Relaxed structures: P63/mmc BN(0001) on R-3m RbLaSe2(0001)

13 cells of BN(0001) on 4 of RbLaSe2(0001), with [52-70] along [1-210]; the film is strained by −1.5% and −1.5% in the plane and −1.1% along its normal. The learned potential PET-MAD placed the film on the substrate, for up to three pairs of terminations. DFT then relaxed up to 6 Å on each side of the interface, with the rest of the substrate held and the rest of the film rigid, and the same atoms of each slab alone.

The interface (78 B, 12 La, 78 N, 12 Rb and 24 Se atoms), relaxed in r2SCAN+rVV10:
204
Lattice="-8.8856 0 0 4.4428 -7.6952 0 0 0 56" pbc="T T F"
Rb -2.254 -3.869 6.72
Rb -4.475 -0.021 6.72
Se -0.011 -5.135 8.719
Se -2.232 -1.287 8.719
Se -4.442 -5.13 8.761
Se -6.664 -1.282 8.761
La 2.24 -6.402 10.321
La 0.019 -2.554 10.321
La -2.246 -6.425 10.36
La -4.468 -2.578 10.36
Se -2.221 -3.848 11.951
Se 2.221 -3.848 11.951
Se -4.443 0 11.951
Se 0 0 11.951
Rb -4.443 -5.13 14.28
Rb 0 -5.13 14.28
Rb -6.664 -1.282 14.28
Rb -2.221 -1.282 14.28
Se -2.221 -6.413 16.608
Se 2.221 -6.413 16.608
Se -4.443 -2.565 16.608
Se 0 -2.565 16.608
La -2.221 -3.848 18.223
La 2.221 -3.848 18.223
La -4.443 0 18.223
La 0 0 18.223
Se -4.443 -5.13 19.837
Se 0 -5.13 19.837
Se -6.664 -1.282 19.837
Se -2.221 -1.282 19.837
Rb -2.221 -6.413 22.166
Rb 2.221 -6.413 22.166
Rb -4.443 -2.565 22.166
Rb 0 -2.565 22.166
Se -4.412 -7.679 24.496
Se -2.233 -3.856 24.493
Se -6.634 -3.832 24.496
Se -4.454 -0.008 24.493
La -4.454 -5.137 26.143
La 0.029 -5.114 26.08
La -6.675 -1.289 26.141
La -2.192 -1.266 26.08
Se -2.204 -6.399 27.748
Se 2.222 -6.411 27.699
Se -4.423 -2.553 27.75
Se 0.005 -2.562 27.697
Rb 0.04 -7.666 29.697
Rb -2.166 -3.815 29.693
B -4.29 -7.655 32.845
B 2.888 -5.88 32.848
B 1.18 -4.103 32.842
N -6.682 -3.117 32.847
B -7.026 -1.738 32.842
N 0.495 -1.341 32.845
N 3.229 -7.26 32.855
B -1.901 -7.064 32.874
N -3.265 -6.668 32.869
B 0.498 -6.468 32.89
N -0.872 -6.077 32.879
N 1.52 -5.484 32.859
B -3.61 -5.29 32.88
N -4.973 -4.892 32.862
B -1.212 -4.694 32.892
N -2.581 -4.301 32.898
N -0.19 -3.709 32.852
B -5.318 -3.513 32.863
B -2.924 -2.918 32.907
N -4.29 -2.525 32.896
B -0.528 -2.325 32.852
N -1.898 -1.933 32.868
B -4.633 -1.145 32.898
N -5.998 -0.749 32.86
B -2.235 -0.55 32.873
N -3.606 -0.157 32.889
B 0.531 -1.35 36.15
N -4.254 -7.664 36.151
B 3.265 -7.269 36.152
N -1.862 -7.072 36.153
B -3.229 -6.678 36.153
N 0.53 -6.48 36.154
B -0.837 -6.085 36.155
N 2.923 -5.888 36.152
B 1.556 -5.493 36.153
N -3.57 -5.296 36.155
B -4.938 -4.902 36.153
N -1.178 -4.704 36.154
B -2.546 -4.31 36.156
N 1.214 -4.112 36.151
B -0.153 -3.717 36.153
N -5.279 -3.52 36.154
B -6.646 -3.126 36.151
N -2.887 -2.928 36.156
B -4.255 -2.534 36.156
N -0.495 -2.337 36.151
B -1.862 -1.942 36.155
N -6.988 -1.744 36.15
N -4.596 -1.153 36.155
B -5.963 -0.758 36.154
N -2.204 -0.561 36.153
B -3.57 -0.166 36.156
B -4.248 -7.658 39.459
N 3.27 -7.263 39.459
B -1.856 -7.066 39.459
N -3.223 -6.671 39.459
B 0.536 -6.474 39.459
N -0.831 -6.079 39.459
B 2.929 -5.882 39.459
N 1.562 -5.487 39.459
B -3.565 -5.29 39.459
N -4.932 -4.895 39.459
B -1.173 -4.698 39.459
N -2.54 -4.303 39.459
B 1.22 -4.106 39.459
N -0.147 -3.711 39.459
B -5.274 -3.514 39.459
N -6.641 -3.119 39.459
B -2.881 -2.922 39.459
N -4.248 -2.527 39.459
B -0.489 -2.33 39.459
N -1.856 -1.936 39.459
B -6.982 -1.738 39.459
N 0.536 -1.344 39.459
B -4.59 -1.146 39.459
N -5.957 -0.752 39.459
B -2.198 -0.554 39.459
N -3.565 -0.16 39.459
N -4.248 -7.658 42.661
B 3.27 -7.263 42.661
N -1.856 -7.066 42.661
B -3.223 -6.671 42.661
N 0.536 -6.474 42.661
B -0.831 -6.079 42.661
N 2.929 -5.882 42.661
B 1.562 -5.487 42.661
N -3.565 -5.29 42.661
B -4.932 -4.895 42.661
N -1.173 -4.698 42.661
B -2.54 -4.303 42.661
N 1.22 -4.106 42.661
B -0.147 -3.711 42.661
N -5.274 -3.514 42.661
B -6.641 -3.119 42.661
N -2.881 -2.922 42.661
B -4.248 -2.527 42.661
N -0.489 -2.33 42.661
B -1.856 -1.936 42.661
N -6.982 -1.738 42.661
B 0.536 -1.344 42.661
N -4.59 -1.146 42.661
B -5.957 -0.752 42.661
N -2.198 -0.554 42.661
B -3.565 -0.16 42.661
B -4.242 -7.659 45.967
N 3.277 -7.264 45.966
B -1.85 -7.067 45.967
N -3.217 -6.672 45.966
B 0.542 -6.475 45.967
N -0.824 -6.08 45.966
B 2.935 -5.883 45.967
N 1.568 -5.488 45.966
B -3.559 -5.291 45.967
N -4.926 -4.896 45.966
B -1.166 -4.699 45.967
N -2.533 -4.304 45.966
B 1.226 -4.107 45.967
N -0.141 -3.713 45.966
B -5.267 -3.515 45.967
N -6.634 -3.121 45.966
B -2.875 -2.923 45.967
N -4.242 -2.529 45.966
B -0.483 -2.332 45.967
N -1.85 -1.937 45.966
B -6.976 -1.74 45.967
N 0.543 -1.345 45.966
B -4.584 -1.148 45.967
N -5.951 -0.753 45.966
B -2.192 -0.556 45.967
N -3.558 -0.161 45.966
N -4.243 -7.655 49.264
B 3.276 -7.26 49.266
N -1.851 -7.063 49.264
B -3.218 -6.668 49.266
N 0.541 -6.471 49.264
B -0.826 -6.076 49.266
N 2.934 -5.879 49.264
B 1.567 -5.484 49.266
N -3.56 -5.287 49.264
B -4.926 -4.892 49.266
N -1.167 -4.695 49.264
B -2.534 -4.3 49.266
N 1.225 -4.103 49.264
B -0.142 -3.708 49.266
N -5.269 -3.511 49.264
B -6.635 -3.116 49.266
N -2.876 -2.919 49.264
B -4.243 -2.524 49.266
N -0.484 -2.327 49.264
B -1.851 -1.932 49.266
N -6.977 -1.735 49.264
B 0.541 -1.34 49.266
N -4.585 -1.143 49.264
B -5.952 -0.748 49.266
N -2.193 -0.551 49.264
B -3.559 -0.157 49.266

The strained slab of P63/mmc BN(0001) alone (78 B and 78 N atoms), relaxed in r2SCAN+rVV10:
156
Lattice="-8.8856 0 0 4.4428 -7.6952 0 0 0 30.24" pbc="T T F"
B -4.219 -7.665 6.912
N 3.3 -7.269 6.915
B -1.827 -7.072 6.912
N -3.194 -6.678 6.915
B 0.566 -6.481 6.912
N -0.801 -6.086 6.915
B 2.958 -5.888 6.912
N 1.59 -5.494 6.915
B -3.535 -5.296 6.912
N -4.903 -4.902 6.915
B -1.143 -4.705 6.912
N -2.51 -4.31 6.915
B 1.249 -4.112 6.912
N -0.118 -3.718 6.915
B -5.244 -3.521 6.912
N -6.611 -3.126 6.915
B -2.852 -2.929 6.912
N -4.219 -2.534 6.915
B -0.46 -2.337 6.912
N -1.827 -1.943 6.915
B -6.952 -1.745 6.912
N 0.566 -1.351 6.915
B -4.561 -1.153 6.912
N -5.928 -0.758 6.915
B -2.168 -0.561 6.912
N -3.535 -0.167 6.915
N -4.223 -7.669 10.208
B 3.296 -7.275 10.209
N -1.83 -7.077 10.208
B -3.197 -6.683 10.208
N 0.562 -6.485 10.208
B -0.805 -6.091 10.208
N 2.954 -5.893 10.208
B 1.587 -5.499 10.208
N -3.539 -5.302 10.208
B -4.906 -4.907 10.208
N -1.146 -4.71 10.208
B -2.513 -4.315 10.209
N 1.246 -4.118 10.208
B -0.121 -3.723 10.208
N -5.248 -3.526 10.208
B -6.615 -3.131 10.208
N -2.855 -2.934 10.208
B -4.223 -2.539 10.208
N -0.463 -2.342 10.208
B -1.83 -1.947 10.208
N -6.956 -1.75 10.208
B 0.562 -1.355 10.209
N -4.564 -1.158 10.208
B -5.931 -0.763 10.208
N -2.172 -0.566 10.208
B -3.539 -0.171 10.209
B -4.225 -7.662 13.521
N 3.293 -7.268 13.521
B -1.833 -7.07 13.521
N -3.2 -6.676 13.521
B 0.559 -6.478 13.521
N -0.808 -6.084 13.521
B 2.951 -5.886 13.521
N 1.585 -5.492 13.521
B -3.542 -5.294 13.521
N -4.909 -4.9 13.521
B -1.15 -4.702 13.521
N -2.517 -4.308 13.521
B 1.243 -4.111 13.521
N -0.124 -3.716 13.521
B -5.251 -3.519 13.521
N -6.618 -3.124 13.521
B -2.858 -2.927 13.521
N -4.225 -2.532 13.521
B -0.466 -2.335 13.521
N -1.833 -1.94 13.521
B -6.959 -1.743 13.521
N 0.559 -1.348 13.521
B -4.567 -1.151 13.521
N -5.934 -0.756 13.521
B -2.175 -0.559 13.521
N -3.542 -0.164 13.521
N -4.225 -7.662 16.723
B 3.293 -7.268 16.723
N -1.833 -7.07 16.723
B -3.2 -6.676 16.723
N 0.559 -6.478 16.723
B -0.808 -6.084 16.723
N 2.951 -5.886 16.723
B 1.585 -5.492 16.723
N -3.542 -5.294 16.723
B -4.909 -4.9 16.723
N -1.15 -4.702 16.723
B -2.517 -4.308 16.723
N 1.243 -4.111 16.723
B -0.124 -3.716 16.723
N -5.251 -3.519 16.723
B -6.618 -3.124 16.723
N -2.858 -2.927 16.723
B -4.225 -2.532 16.723
N -0.466 -2.335 16.723
B -1.833 -1.94 16.723
N -6.959 -1.743 16.723
B 0.559 -1.348 16.723
N -4.567 -1.151 16.723
B -5.934 -0.756 16.723
N -2.175 -0.559 16.723
B -3.542 -0.164 16.723
B -4.219 -7.663 20.029
N 3.3 -7.269 20.028
B -1.827 -7.072 20.029
N -3.194 -6.677 20.028
B 0.565 -6.48 20.029
N -0.801 -6.085 20.028
B 2.958 -5.888 20.029
N 1.591 -5.493 20.028
B -3.536 -5.296 20.029
N -4.902 -4.901 20.028
B -1.143 -4.704 20.029
N -2.51 -4.309 20.028
B 1.249 -4.112 20.029
N -0.118 -3.717 20.028
B -5.244 -3.52 20.029
N -6.611 -3.125 20.028
B -2.852 -2.928 20.029
N -4.219 -2.533 20.028
B -0.46 -2.336 20.029
N -1.827 -1.941 20.028
B -6.953 -1.744 20.029
N 0.566 -1.349 20.028
B -4.561 -1.152 20.029
N -5.928 -0.757 20.028
B -2.169 -0.56 20.029
N -3.535 -0.166 20.028
N -4.22 -7.659 23.326
B 3.299 -7.264 23.328
N -1.828 -7.067 23.326
B -3.195 -6.672 23.328
N 0.564 -6.475 23.326
B -0.803 -6.08 23.328
N 2.957 -5.883 23.326
B 1.59 -5.489 23.328
N -3.537 -5.292 23.326
B -4.904 -4.896 23.328
N -1.145 -4.699 23.326
B -2.511 -4.305 23.328
N 1.248 -4.108 23.326
B -0.119 -3.713 23.328
N -5.245 -3.516 23.326
B -6.612 -3.121 23.328
N -2.853 -2.924 23.326
B -4.22 -2.529 23.328
N -0.461 -2.332 23.326
B -1.828 -1.937 23.328
N -6.954 -1.74 23.326
B 0.565 -1.345 23.328
N -4.562 -1.148 23.326
B -5.929 -0.753 23.328
N -2.17 -0.556 23.326
B -3.536 -0.161 23.328
